Relaxed structures: amorphous SiO2/HfO2 with an oxide layer of 75% Ba and 25% Ac

Each slab has the added oxide between SiO2 below and HfO2 above. Learned potentials melted, quenched and relaxed it. DFT then relaxed only its middle, for up to 12 steps.

A slab (Ac2Ba6Hf24O105Si24), relaxed in r2SCAN:
161
Lattice="10.5 0 0 0 10.5 0 0 0 30" pbc="T T F"
O 0.076 7.246 5.243
O 2.615 6.814 5.419
O 3.907 4.44 5.824
O 7.717 6.801 5.772
O 5.443 2.107 5.91
O 1.752 9.341 5.885
O 6.523 4.466 5.96
Si 1.427 7.761 5.995
O 3.986 0.092 6.069
O 5.176 6.732 6.061
Si 9.23 7.217 6.172
Si 3.738 6.014 6.251
O 6.92 10.473 6.255
Si 5.208 3.607 6.387
O 9.103 8.836 6.358
Si 6.545 5.991 6.528
Si 5.449 0.635 6.589
Si 2.524 10.424 6.817
O 1.488 1.186 7.042
Si 8.323 10.082 7.026
O 9.348 0.839 7.228
O 9.539 5.99 7.216
O 10.342 3.313 7.256
O 1.266 7.563 7.611
Si 0.108 1.765 7.737
O 3.376 6.123 7.836
O 5.057 3.62 8.003
Si 10.142 4.735 8.037
O 5.37 0.556 8.208
O 6.45 5.825 8.179
O 2.964 9.984 8.335
O 7.96 9.428 8.452
O 1.083 5.178 8.647
Si 2.001 6.512 8.607
Si 5.653 4.68 9.066
Si 4.172 0.146 9.214
O 0.179 1.795 9.332
O 9.315 4.713 9.461
Si 6.858 9.811 9.714
O 6.75 3.581 9.94
O 5.202 9.573 9.919
O 7.147 0.856 10.068
O 2.361 7.035 10.07
O 3.446 1.242 10.153
O 4.709 5.253 10.161
Si 10.446 2.225 10.873
Si 7.23 2.289 10.861
O 7.275 8.762 10.912
Si 9.877 5.004 10.976
O 8.878 2.146 11.252
O 0.365 3.734 11.296
O 0.289 6.337 11.296
O 1.021 1.213 11.616
Si 2.712 1.242 11.637
Si 1.926 6.586 11.583
O 8.617 5.168 11.957
O 4.658 8.107 12.105
O 6.369 2.319 12.211
Ba 9.715 8.845 12.219
O 3.178 10.309 12.237
Si 6.27 8.428 12.264
Ac 5.137 4.587 12.407
O 1.95 8.046 12.386
O 2.688 5.519 12.454
O 3.264 2.375 12.581
O 6.844 6.935 12.61
Si 3.363 8.803 12.837
Si 8.082 6.043 13.272
O 6.577 9.607 13.273
O 9.225 7.039 13.819
Ac 5.076 1.033 14.153
O 7.356 5.043 14.249
O 3.58 8.959 14.387
O 4.63 3.71 14.525
Ba 2.268 3.745 14.839
O 3.438 1.439 15.891
O 6.747 1.491 16.038
Ba 6.272 4.121 16.313
Ba 9.715 6.713 16.527
Ba 3.337 7.881 16.63
Ba 9.618 2.021 16.806
O 1.536 5.467 16.942
Si 6.738 0.311 17.14
O 8.595 4.546 17.142
O 5.389 9.899 17.122
Si 2.551 1.268 17.206
O 8.224 10.127 17.179
O 1.65 10.384 17.191
O 1.596 2.595 17.288
O 3.322 1.028 18.706
Hf 1.441 4.553 18.726
O 6.694 0.858 18.752
O 3.758 6.271 18.77
O 10.268 8.658 18.794
O 10.186 3.424 18.898
O 6.635 3.498 18.94
O 10.161 5.935 18.921
O 6.731 6.015 18.942
O 10.183 0.727 19.034
O 3.368 3.715 18.972
O 3.216 8.904 18.955
O 6.783 8.828 19.106
Hf 8.467 4.638 19.176
Hf 1.378 9.909 19.237
Hf 8.577 9.825 19.281
Hf 5.008 9.87 19.275
Hf 5.037 4.754 19.465
Hf 10.315 7.213 20.445
Hf 3.243 7.315 20.431
Hf 6.727 2.088 20.477
Hf 10.271 2.122 20.504
Hf 3.239 2.205 20.465
Hf 6.805 7.33 20.492
O 1.497 3.175 20.593
O 8.47 3.149 20.677
O 1.615 5.873 20.667
O 1.473 8.422 20.671
O 4.984 8.421 20.715
O 8.615 8.376 20.716
O 5.001 0.676 20.835
O 8.373 0.613 20.888
O 1.583 0.654 20.857
O 5.005 3.22 20.865
O 8.495 5.879 20.916
O 5.013 5.945 21.016
O 3.253 1.78 22.59
O 6.76 1.775 22.587
O 10.263 1.78 22.59
O 3.249 7.028 22.572
O 6.759 7.022 22.569
O 10.266 7.027 22.571
O 3.261 4.499 22.783
O 6.761 4.493 22.773
O 10.261 4.498 22.783
O 6.761 9.748 22.766
O 3.259 9.752 22.773
O 10.264 9.752 22.773
Hf 1.511 0.371 23.07
Hf 5.011 0.365 23.065
Hf 8.512 0.365 23.066
Hf 1.511 5.615 23.061
Hf 5.012 5.609 23.057
Hf 8.511 5.609 23.057
Hf 3.261 3.029 24.176
Hf 6.761 3.026 24.173
Hf 10.261 3.028 24.177
Hf 3.259 8.277 24.158
Hf 6.761 8.274 24.152
Hf 10.263 8.275 24.157
O 5.011 1.73 24.543
O 8.511 1.728 24.545
O 1.51 6.983 24.536
O 5.009 6.981 24.523
O 8.512 6.978 24.525
O 1.51 1.733 24.552
O 1.511 4.177 24.596
O 5.014 4.175 24.595
O 8.507 4.173 24.594
O 1.511 9.425 24.589
O 5.013 9.421 24.584
O 8.51 9.418 24.582

A slab (Ac2Ba6Hf24O105Si24), relaxed in r2SCAN:
161
Lattice="10.5 0 0 0 10.5 0 0 0 30" pbc="T T F"
O 3.287 2.171 5.339
O 3.533 9.895 5.283
O 1.272 0.677 5.372
O 3.229 7.18 5.632
O 9.991 2.781 5.726
O 2.45 4.68 5.85
Si 2.821 0.724 5.886
O 5.011 3.895 6.027
O 9.232 0.253 6.075
Si 0.002 1.269 6.133
O 7.404 2.807 6.182
Si 3.462 3.5 6.246
Si 3.416 8.642 6.314
Si 2.376 6.126 6.544
Si 8.826 3.444 6.654
O 0.836 6.633 6.706
O 8.62 5.064 6.753
Si 6.089 3.212 7.03
O 1.993 8.897 7.109
O 4.726 8.61 7.247
O 7.237 9.408 7.201
O 6.768 6.92 7.446
Si 8.752 9.887 7.375
O 3.221 0.674 7.492
O 9.786 8.64 7.547
Si 0.744 7.982 7.636
O 0.48 1.343 7.693
O 3.233 3.182 7.845
O 5.498 1.942 7.852
Si 7.53 5.58 7.868
Si 6.188 8.374 7.864
O 6.457 4.384 8.081
O 3.021 6.167 8.059
O 9.069 2.975 8.196
Si 3.953 1.817 8.394
O 8.807 0.345 8.694
Si 9.789 1.639 8.753
O 1.192 7.589 9.179
O 8.261 5.77 9.309
O 5.966 8.677 9.432
Si 2.538 6.701 9.496
O 3.756 1.728 9.988
O 10.424 1.928 10.148
O 3.791 7.408 10.204
O 2.265 5.396 10.403
Si 4.837 8.57 10.616
Si 8.668 5.577 10.877
O 3.873 9.847 10.858
O 10.281 5.642 11.071
Si 3.378 0.809 11.361
O 8.271 4.091 11.424
Si 0.556 2.036 11.609
Si 1.193 5.064 11.565
O 1.752 0.92 11.667
Ba 5.137 3.733 11.718
O 8.092 6.855 11.69
O 1.284 3.472 11.786
O 5.731 8.312 11.918
O 4.187 1.355 12.602
O 9.764 1.998 12.581
Si 6.754 7.22 12.663
Si 8.497 3.113 12.799
O 6.048 5.802 12.789
O 1.596 5.836 12.919
O 7.074 2.395 12.958
O 3.627 4.358 13.85
O 7.317 8.02 13.93
Si 2.874 5.75 13.996
O 3.655 7.162 13.998
Ba 6.1 0.053 14.056
O 8.944 3.997 14.06
Ba 9.801 6.909 14.322
Ba 6.399 4.582 15.059
Ba 2.709 1.905 15.33
O 2.045 6.012 15.435
O 2.673 9.53 15.758
O 7.305 1.331 15.933
O 0.508 0.856 16.022
Hf 3.598 7.683 15.972
O 10.047 8.666 16.029
O 8.177 6.043 16.182
Ac 9.494 2.533 16.297
O 1.227 3.721 16.399
O 4.746 5.99 16.4
O 5.129 8.803 16.424
O 4.681 1.099 16.734
Si 1.472 5.231 16.804
Ba 7.649 8.652 16.941
Hf 0.945 9.666 16.937
O 0.114 6.082 17.03
Si 9.072 5.777 17.488
Hf 6.388 1.643 17.633
O 6.211 3.679 17.61
Hf 4.089 10.003 17.808
O 2.611 8.274 17.891
O 9.085 4.272 18.043
O 2.511 5.653 17.963
O 2.298 0.478 18.127
Hf 4.672 5.074 18.142
O 8.412 1.413 18.458
O 3.614 3.48 18.576
O 8.545 6.846 18.602
O 6.155 10.295 18.619
O 0.136 9.646 18.921
O 4.544 6.952 19.152
Hf 2.355 7.033 19.639
O 3.978 10.221 19.828
Hf 9.24 0.274 20.034
O 5.561 2.047 20.009
Ac 7.783 3.532 19.972
O 0.516 6.499 19.987
Hf 1.897 0.118 20.06
O 5.609 4.781 20.073
Hf 4.027 3.256 20.442
O 0.289 1.258 20.505
Hf 9.256 7.111 20.479
Hf 5.726 10.496 20.668
O 8.569 8.937 20.835
O 3.206 5.495 20.899
Hf 5.342 6.654 20.915
O 5.93 8.539 20.917
O 2.268 8.683 20.864
O 7.806 1.352 21.044
O 2.826 1.78 20.993
O 7.939 5.693 21.031
O 4.165 0.027 22.613
O 9.417 0.018 22.627
O 4.166 3.525 22.613
O 9.419 3.519 22.63
O 4.167 7.026 22.61
O 9.418 7.021 22.63
O 1.639 0.022 22.808
O 6.891 0.031 22.82
O 1.641 3.525 22.811
O 6.893 3.527 22.818
O 1.638 7.024 22.807
O 6.895 7.029 22.819
Hf 2.758 1.774 23.094
Hf 8.009 1.777 23.114
Hf 2.757 5.276 23.094
Hf 8.01 5.277 23.114
Hf 2.757 8.774 23.092
Hf 8.009 8.78 23.113
Hf 0.176 0.02 24.207
Hf 5.417 0.03 24.202
Hf 0.178 3.521 24.209
Hf 5.419 3.528 24.201
Hf 0.177 7.022 24.209
Hf 5.419 7.029 24.198
O 1.328 1.771 24.626
O 4.128 1.781 24.57
O 6.569 1.781 24.636
O 9.386 1.771 24.583
O 1.325 5.276 24.626
O 4.126 5.282 24.568
O 6.566 5.279 24.631
O 9.382 5.27 24.587
O 1.326 8.769 24.626
O 4.126 8.779 24.566
O 6.566 8.78 24.632
O 9.382 8.778 24.586

A slab (Ac2Ba6Hf24O105Si24), relaxed in r2SCAN:
161
Lattice="10.5 0 0 0 10.5 0 0 0 30" pbc="T T F"
O 6.418 1.572 5.494
O 6.151 4.342 5.52
O 4.098 6.416 5.495
O 1.29 6.825 5.54
O 9.166 7.465 5.64
O 8.534 3.008 5.667
O 7.341 9.453 5.801
O 0.769 2.7 6.066
Si 6.956 3.012 6.064
O 10.021 4.987 6.129
Si 5.498 5.743 6.128
O 6.619 6.899 6.072
O 4.811 10.078 6.059
Si 2.75 7.057 6.234
Si 6.309 0.128 6.254
Si 10.364 6.546 6.27
Si 7.791 7.989 6.354
O 2.642 0.963 6.524
Si 9.867 3.431 6.475
O 2.774 8.665 6.465
Si 3.431 10.082 6.888
Si 2.055 2.389 7.022
O 3.116 3.634 7.043
O 5.06 5.32 7.634
O 2.64 6.227 7.628
O 6.863 2.955 7.697
O 6.517 0.387 7.839
O 10.346 6.828 7.881
O 9.66 3.035 8.05
Si 3.524 4.917 7.987
O 8.091 8.083 7.962
O 3.594 10.123 8.495
O 1.585 2.335 8.581
Si 6.589 1.735 8.724
Si 9.029 7.041 8.801
O 8.13 5.674 8.975
Si 0.086 2.322 9.152
O 5.095 2.103 9.289
O 1.444 8.956 9.294
O 10.379 0.732 9.539
O 3.548 4.424 9.508
Si 2.968 9.416 9.771
O 7.634 1.553 9.946
Si 4.723 3.461 10.089
O 6.121 4.257 10.249
Si 0.827 10.132 10.249
Si 7.062 5.625 10.342
O 9.4 7.577 10.286
O 5.98 6.888 10.409
O 10.423 3.211 10.471
O 3.857 8.35 10.521
O 2.345 0.084 10.779
O 8.182 9.674 11.077
Si 7.88 0.723 11.348
O 4.129 2.978 11.492
Si 4.943 7.585 11.472
Si 9.275 8.573 11.578
O 0.163 9.478 11.554
O 7.704 5.541 11.795
Si 10.356 2.715 12.002
O 9.204 1.504 12.055
O 6.582 0.847 12.274
O 1.439 2.234 12.333
O 4.097 6.429 12.314
O 5.644 8.599 12.517
Si 3.04 2.655 12.636
Ba 6.935 3.353 12.996
O 9.922 3.842 13.014
O 9.156 8.063 13.075
O 2.839 4.152 13.294
O 3.736 1.486 13.475
Si 3.773 5.515 13.639
Ba 1.497 10.445 13.751
Hf 5.254 10.388 13.755
Ba 7.157 6.869 14.029
O 5.18 5.015 14.242
O 3.654 9.456 14.268
Ac 0.641 4.639 14.833
O 2.784 6.134 14.775
O 6.262 1.258 14.963
O 8.075 3.505 15.297
O 6.109 9.069 15.436
O 9.512 0.709 15.573
O 1.432 2.53 15.561
Hf 7.801 1.648 16.128
O 9.45 5.912 16.135
Ba 9.542 8.667 16.334
O 1.411 10.048 16.349
Ba 3.244 8.213 16.385
Ba 4.535 3.957 16.61
Hf 0.574 1.318 16.804
Hf 8.298 4.54 17.015
Si 6.248 9.413 17.008
O 6.626 5.536 17.285
O 7.423 10.498 17.345
O 9.447 2.592 17.442
O 6.769 2.853 17.581
O 6.812 8.125 17.781
O 4.871 9.848 17.789
O 10.255 10.042 18.418
O 1.289 2.448 18.532
O 4.293 6.327 18.461
O 1.183 6.314 18.717
O 4.338 2.646 18.847
O 8.882 4.615 18.945
Hf 6.337 6.468 19.05
Hf 6.297 2.697 19.507
Hf 9.848 2.78 19.521
O 2.806 8.528 19.541
O 8.243 7.143 19.559
O 8.121 1.806 19.751
Hf 9.96 6.16 19.821
Hf 2.856 6.372 19.776
Hf 1.154 9.807 19.782
Hf 4.407 9.792 19.777
Ac 8.08 9.753 19.79
Hf 2.73 2.64 19.932
O 2.841 0.547 20.001
O 6.115 4.61 20.169
O 5.741 0.8 20.312
O 2.916 4.532 20.338
O 5.648 8.169 20.282
O 0.288 1.062 20.448
O 0.243 8.099 20.416
O 0.274 4.38 20.451
O 4.245 2.761 21.978
O 9.495 2.761 21.981
O 4.245 6.263 21.979
O 9.495 6.262 21.981
O 4.246 9.761 21.978
O 9.495 9.759 21.98
O 1.522 2.758 22.181
O 6.774 2.76 22.176
O 1.523 6.258 22.179
O 6.774 6.259 22.175
O 1.523 9.758 22.178
O 6.773 9.761 22.175
Hf 0.412 1.006 22.465
Hf 5.662 1.011 22.463
Hf 0.411 4.507 22.467
Hf 5.662 4.511 22.462
Hf 0.411 8.008 22.466
Hf 5.661 8.01 22.461
Hf 2.998 2.758 23.566
Hf 8.247 2.759 23.566
Hf 2.998 6.257 23.566
Hf 8.248 6.259 23.566
Hf 2.999 9.757 23.565
Hf 8.247 9.759 23.565
O 4.295 1.01 23.935
O 9.544 1.008 23.938
O 4.294 4.51 23.934
O 9.543 4.511 23.939
O 4.295 8.01 23.937
O 9.544 8.01 23.94
O 1.853 1.007 23.991
O 7.102 1.01 23.988
O 1.853 4.508 23.994
O 7.102 4.511 23.989
O 1.855 8.008 23.99
O 7.103 8.01 23.987

A slab (Ac2Ba6Hf24O105Si24), relaxed in r2SCAN:
161
Lattice="10.5 0 0 0 10.5 0 0 0 30" pbc="T T F"
O 8.712 0.802 5.394
O 0.924 1.578 5.508
O 3.072 6.178 5.549
O 3.571 0.845 5.561
O 9.361 3.34 5.636
O 2.744 3.464 5.649
O 8.337 8.736 5.835
O 6.132 10.405 5.792
Si 9.87 1.815 5.973
O 0.664 5.128 5.957
O 8.807 6.131 6.045
O 4.128 8.732 6.019
Si 2.43 1.911 6.077
Si 7.721 10.218 6.137
Si 2.249 4.91 6.198
Si 4.583 10.281 6.318
Si 9.651 4.77 6.379
Si 3.612 7.319 6.606
Si 8.448 7.494 6.875
O 4.711 6.505 7.484
O 9.931 1.533 7.577
O 7.008 7.413 7.569
O 2.352 7.602 7.615
O 2.51 1.845 7.705
O 7.852 10.403 7.75
O 2.392 4.998 7.822
O 4.439 0.126 7.921
O 9.295 4.494 7.952
O 7.606 2.42 8.245
O 9.434 7.773 8.153
O 6.715 4.896 8.334
Si 6.062 6.389 8.344
Si 8.604 1.15 8.43
Si 3.667 1.329 8.723
Si 7.96 3.932 8.704
Si 2.115 6.365 8.654
O 4.771 2.489 9.099
O 0.645 6.286 9.19
Si 9.915 7.204 9.576
O 8.974 0.853 9.942
O 5.861 6.73 9.924
O 3.38 0.536 10.048
O 2.989 6.781 9.971
Ac 5.627 9.926 10.139
O 8.268 3.771 10.278
O 8.972 6.15 10.351
O 10.18 8.446 10.548
Si 4.396 3.123 10.641
O 2.931 3.848 10.56
O 0.311 4.105 10.813
O 5.543 4.251 10.923
Si 9.345 4.692 11.047
O 6.707 1.101 11.3
Si 5.65 5.816 11.312
Si 3.393 7.4 11.435
O 4.455 8.581 11.434
Si 8.303 0.946 11.452
Si 1.682 3.794 11.646
O 8.323 9.792 11.874
O 4.284 2.143 11.967
Si 9.63 8.847 12.023
O 1.637 2.207 12.121
O 4.26 6.155 12.104
O 6.84 6.218 12.303
O 2.146 7.889 12.33
O 9.023 1.797 12.54
O 9.047 4.898 12.627
O 9.147 7.539 12.849
O 0.282 9.617 12.829
Si 2.976 1.622 12.866
O 1.772 4.669 12.959
O 2.791 10.495 13.02
Si 8.219 6.221 13.173
Si 1.811 9.193 13.288
Ba 6.605 0.295 14.193
O 3.129 2.251 14.338
Ba 10.405 2.772 14.355
O 8.046 6.181 14.724
Ba 3.576 4.902 14.785
O 1.767 8.783 14.819
O 7.987 2.05 15.537
Ba 10.002 7.693 15.733
O 5.081 9.761 15.748
O 8.239 9.63 16.035
Ba 2.861 0.287 16.173
Ba 7.876 4.425 16.563
O 5.341 5.004 16.581
O 0.173 1.333 16.677
O 10.459 5.293 16.767
Hf 8.675 0.825 16.901
Ac 5.858 8.815 17.689
O 7.066 0.613 18.256
O 9.106 2.693 18.345
O 4.204 6.948 18.427
O 4.377 0.258 18.524
Hf 5.236 5.208 18.521
O 1.543 7.205 18.473
O 1.655 10.368 18.538
O 4.112 3.346 18.599
O 1.238 3.565 18.645
O 9.535 7.305 18.552
Hf 0.379 5.502 18.652
O 9.59 10.392 18.667
Hf 0.443 1.696 18.767
O 6.922 6.334 18.799
O 6.675 3.671 18.96
Hf 5.563 1.861 19.097
Hf 0.457 8.81 19.147
O 7.15 8.838 19.899
Hf 8.22 7.134 20.048
Hf 8.176 0.009 20.146
Hf 8.312 3.266 20.093
Hf 2.788 3.563 20.126
Hf 3.067 7.071 20.089
Hf 3.1 10.452 20.121
O 9.318 5.164 20.222
O 1.806 5.38 20.249
O 1.891 1.71 20.255
O 7.041 1.682 20.544
O 4.345 5.242 20.525
O 1.823 8.754 20.544
O 9.675 1.718 20.581
O 4.313 8.76 20.576
O 4.361 1.708 20.663
O 9.586 8.779 20.665
O 3.187 3.479 22.237
O 8.441 3.498 22.236
O 3.192 6.969 22.242
O 8.444 6.997 22.235
O 3.186 10.492 22.246
O 8.439 10.486 22.244
O 0.464 3.491 22.438
O 5.716 3.488 22.424
O 0.471 6.991 22.435
O 5.717 6.985 22.426
O 5.711 10.49 22.44
O 0.465 10.488 22.451
Hf 4.595 1.74 22.726
Hf 9.852 1.741 22.729
Hf 4.596 5.235 22.72
Hf 9.851 5.243 22.722
Hf 4.603 8.734 22.724
Hf 9.851 8.738 22.733
Hf 1.935 3.487 23.825
Hf 7.18 3.493 23.817
Hf 1.935 6.983 23.827
Hf 7.185 6.988 23.817
Hf 1.936 10.486 23.834
Hf 7.183 10.49 23.825
O 3.226 1.74 24.202
O 6.033 1.746 24.249
O 8.472 1.747 24.191
O 3.225 5.226 24.197
O 6.03 5.239 24.246
O 8.472 5.247 24.187
O 3.227 8.73 24.191
O 6.036 8.736 24.248
O 8.475 8.739 24.2
O 0.785 1.741 24.259
O 0.782 5.241 24.254
O 0.787 8.733 24.264

A slab (Ac2Ba6Hf24O105Si24), relaxed in r2SCAN:
161
Lattice="10.5 0 0 0 10.5 0 0 0 30" pbc="T T F"
O 4.519 5.859 5.337
O 4.384 8.617 5.438
O 6.736 7.377 5.476
O 4.951 3.143 5.671
O 8.844 5.83 5.814
O 5.227 0.574 5.873
Si 5.155 7.275 5.859
O 8.979 3.137 6.013
O 2.621 10.382 6.125
O 0.638 4.596 6.27
Si 4.517 4.554 6.327
Si 4.161 9.939 6.345
Si 8.043 7.101 6.41
O 8.569 0.456 6.519
Si 9.541 4.578 6.529
O 9.036 8.365 6.472
O 1.422 2.11 6.58
Si 5.426 1.963 6.688
Si 8.461 1.982 7.035
O 3.075 4.313 7.021
Si 1.624 3.633 7.135
Si 1.598 0.597 7.161
O 6.899 2.22 7.254
Si 9.264 9.726 7.309
O 5.689 4.797 7.434
O 0.322 10.137 7.354
O 5.017 7.252 7.486
O 7.51 6.721 7.908
O 4.508 1.939 8.042
O 4.37 9.854 7.984
O 9.303 4.631 8.163
Si 6.006 6.187 8.207
O 9.339 2.092 8.416
O 2.257 0.732 8.639
O 1.1 3.578 8.688
Si 3.866 0.668 8.826
O 8.564 9.489 8.776
Si 10.008 3.449 9.048
O 5.662 6.183 9.771
O 4.138 0.555 10.374
Si 8.833 9.953 10.353
O 9.734 3.636 10.599
O 8.145 0.81 10.671
O 10.481 9.957 10.737
Ba 1.529 7.696 10.873
O 7.694 5.241 11.055
Si 6.217 5.87 11.254
O 8.336 8.666 11.319
O 5.962 9.579 11.35
Si 4.448 10.055 11.618
Si 8.994 4.523 11.751
O 3.526 8.802 11.901
O 5.053 4.957 11.957
O 1.624 1.062 12.159
O 10.223 5.58 12.203
Si 6.963 8.65 12.22
O 6.364 7.124 12.25
Si 0.449 10.379 12.31
O 3.313 3.156 12.476
O 2.33 5.57 12.626
O 4.541 0.647 12.856
Ba 7.528 1.336 12.937
Si 3.745 4.673 12.913
O 1.011 8.986 12.937
Si 2.02 2.334 13.04
O 8.478 3.733 13.002
O 9.798 0.435 13.223
O 0.875 3.427 13.289
Si 0.845 5.058 13.302
O 7.092 9.224 13.699
Si 4.182 1.122 14.338
O 4.126 4.96 14.43
O 2.635 1.801 14.52
Ba 3.379 7.729 14.637
Ba 6.777 4.322 14.733
Ba 9.479 8.752 14.706
O 0.64 5.639 14.755
O 5.334 1.968 15.028
O 3.882 10.325 15.268
O 8.184 0.713 15.736
O 8.22 6.23 15.671
O 5.629 7.787 15.957
O 0.378 0.204 16.329
O 9.534 3.497 16.393
Hf 2.259 0.49 16.536
Ac 6.194 10.222 16.457
Hf 10.029 5.553 16.613
O 0.048 7.459 16.665
Hf 9.402 1.627 16.945
Hf 6.891 6.789 17.075
Ba 3.632 3.942 17.215
O 6.169 4.839 17.258
O 2.753 9.32 17.326
O 7.688 8.657 17.667
O 1.27 5.053 17.82
O 2.358 1.701 18.065
O 7.877 1.889 18.244
O 8.603 5.819 18.222
Ac 0.117 8.839 18.506
O 5.341 2.579 18.765
Hf 7.023 3.719 18.756
O 2.082 7.343 18.841
O 5.393 7.387 18.77
O 10.164 0.852 18.866
O 5.195 10.069 19.128
Si 1.755 5.789 19.215
Hf 3.562 8.729 19.161
Hf 7.141 8.797 19.63
O 3.259 5.225 19.661
O 8.881 3.74 19.761
O 2.131 9.958 19.926
O 8.973 7.875 19.98
Hf 1.799 1.364 20.128
O 6.72 5.144 20.139
Hf 8.849 1.716 20.241
O 0.412 5.8 20.158
O 7.464 0.089 20.3
Hf 5.434 1.287 20.299
Hf 8.916 5.773 20.26
Hf 5.037 6.204 20.444
O 3.564 2.013 20.79
O 0.184 2.232 20.946
O 6.943 2.492 20.857
O 3.787 7.772 20.884
O 6.663 7.53 20.993
O 1.784 1.095 22.536
O 5.276 1.093 22.538
O 8.771 1.093 22.538
O 5.274 6.346 22.515
O 8.772 6.348 22.512
O 1.78 6.351 22.511
O 1.78 3.622 22.721
O 5.276 3.619 22.732
O 8.777 3.619 22.727
O 1.783 8.878 22.709
O 5.285 8.876 22.712
O 8.78 8.877 22.71
Hf 0.029 2.507 23.019
Hf 3.528 2.504 23.023
Hf 7.025 2.505 23.025
Hf 0.031 7.761 22.99
Hf 3.532 7.759 22.991
Hf 7.031 7.758 22.994
Hf 1.78 5.1 24.1
Hf 5.276 5.1 24.107
Hf 8.778 5.099 24.102
Hf 1.783 10.337 24.114
Hf 5.283 10.337 24.116
Hf 8.781 10.337 24.115
O 0.03 1.133 24.489
O 3.53 1.131 24.498
O 7.025 1.133 24.499
O 3.525 3.949 24.544
O 0.03 3.952 24.536
O 7.028 3.952 24.542
O 0.027 6.391 24.462
O 3.526 6.391 24.469
O 7.025 6.392 24.47
O 0.032 9.189 24.528
O 3.534 9.188 24.528
O 7.035 9.188 24.533

A slab (Ac2Ba6Hf24O105Si24), relaxed in r2SCAN:
161
Lattice="10.5 0 0 0 10.5 0 0 0 30" pbc="T T F"
O 7.79 6.24 5.501
O 10.41 6.859 5.491
O 4.939 6.402 5.553
O 6.233 4.165 5.726
O 9.533 4.225 5.831
O 2.525 7.428 5.876
O 0.733 9.463 5.862
O 2.498 0.951 6.041
O 10.414 1.648 6.148
O 7.831 2.153 6.123
Si 6.339 5.727 6.056
Si 9.263 5.832 6.084
Si 0.988 7.881 6.212
O 5.089 1.95 6.285
Si 1.001 0.464 6.489
Si 6.422 2.822 6.594
Si 9.294 2.764 6.557
Si 3.802 6.824 6.668
Si 3.625 1.691 6.953
O 2.949 3.075 7.439
O 4.55 7.909 7.633
O 3.467 5.588 7.701
O 6.349 5.993 7.663
O 9.305 6.053 7.708
O 0.857 7.606 7.814
O 0.977 0.293 8.095
O 1.061 4.887 8.051
O 7.126 8.416 8.138
O 3.947 0.714 8.186
O 9.174 3.035 8.181
O 6.599 3.22 8.181
Si 2.572 4.368 8.314
Si 0.24 6.236 8.444
Si 5.906 7.375 8.368
O 9.079 9.995 8.826
O 6.504 0.295 8.931
Si 7.905 3.385 9.158
Si 7.565 9.588 9.157
Si 0.066 10.406 9.367
Si 4.978 0.759 9.48
O 7.81 4.84 9.845
O 2.98 4.199 9.861
O 5.913 6.931 9.922
O 0.089 6.553 10.018
O 4.855 2.243 10.109
O 0.675 9.142 10.21
O 10.468 1.237 10.272
O 7.957 2.198 10.251
Ba 3.424 7.431 10.507
O 4.401 10.245 10.643
O 7.375 9.032 10.654
O 5.385 4.7 10.827
Si 6.711 5.653 10.804
Si 4.246 3.557 10.871
Si 0.279 7.812 11.119
Si 9.175 1.687 11.19
O 8.759 0.268 11.916
O 9.459 8.184 11.987
Si 8.216 9.24 12.002
O 1.437 7.3 12.05
Ba 1.14 4.082 12.231
O 7.336 6.127 12.151
O 9.515 2.753 12.272
O 3.596 3.441 12.283
Si 4.189 10.086 12.316
O 4.044 8.521 12.559
O 2.944 0.408 12.932
O 5.494 0.189 13.08
O 7.451 9.072 13.385
O 1.279 2.056 14.103
O 1.101 5.333 14.329
Si 6.303 9.933 14.265
Si 2.381 0.919 14.395
Ba 9.274 1.326 14.413
Ba 8.834 6.434 14.61
Ba 2.714 7.291 14.601
O 1.766 10.009 15.121
O 6.932 0.574 15.255
O 8.907 3.518 15.372
O 5.716 8.907 15.352
O 3.434 1.593 15.469
O 9.072 9.286 15.617
Ac 1.477 3.785 15.985
Ba 5.468 3.461 16.101
O 3.521 5.389 16.519
Hf 0.293 9.564 16.5
O 0.161 1.144 16.689
Si 8.868 4.145 16.84
O 10.06 5.269 16.765
Hf 7.308 9.429 16.815
O 0.688 7.644 16.863
O 7.409 4.812 16.992
O 7.432 7.521 17.078
Ac 3.58 0.537 17.726
O 9.284 3.083 18.036
O 5.793 9.89 18.144
O 8.907 10.11 18.194
O 1.339 9.986 18.309
O 1.669 4.83 18.358
O 5.392 4.82 18.435
Hf 0.25 6.367 18.435
Hf 3.594 5.827 18.473
Hf 6.92 6.249 18.543
O 4.65 2.351 18.605
Hf 10.451 1.257 18.687
O 1.805 2.112 18.725
O 8.852 5.689 18.94
O 4.962 7.296 18.905
O 2.216 7.239 19.15
O 10.296 7.908 19.721
O 7.254 2.617 19.856
O 7.273 7.832 19.86
Hf 5.52 8.994 19.918
Hf 5.523 3.497 19.964
Hf 1.603 3.671 20.029
Hf 8.761 3.901 19.995
Hf 1.615 8.923 19.991
Hf 8.731 9.189 20.024
O 3.552 9.826 20.209
O 10.341 2.564 20.273
O 3.497 4.665 20.327
O 0.19 5.087 20.474
O 6.951 5.075 20.486
O 7.038 10.262 20.549
O 0.007 10.37 20.465
O 1.788 3.823 22.113
O 5.286 3.821 22.113
O 8.787 3.822 22.114
O 1.785 9.072 22.114
O 5.288 9.072 22.116
O 8.787 9.072 22.116
O 1.788 1.097 22.309
O 5.29 1.097 22.308
O 8.787 1.096 22.313
O 1.791 6.348 22.306
O 5.287 6.347 22.309
O 8.788 6.345 22.312
Hf 0.039 5.234 22.597
Hf 3.538 5.233 22.598
Hf 7.037 5.234 22.597
Hf 0.038 10.483 22.6
Hf 3.538 10.484 22.598
Hf 7.037 10.483 22.602
Hf 1.789 2.57 23.696
Hf 5.289 2.568 23.696
Hf 8.788 2.568 23.698
Hf 1.79 7.817 23.696
Hf 5.287 7.818 23.698
Hf 8.789 7.818 23.698
O 0.039 1.421 24.123
O 3.539 1.421 24.122
O 7.037 1.421 24.127
O 0.039 3.86 24.067
O 3.538 3.861 24.069
O 7.034 3.86 24.068
O 0.041 6.668 24.122
O 3.539 6.67 24.125
O 7.036 6.671 24.122
O 0.038 9.108 24.071
O 3.534 9.111 24.068
O 7.037 9.11 24.073
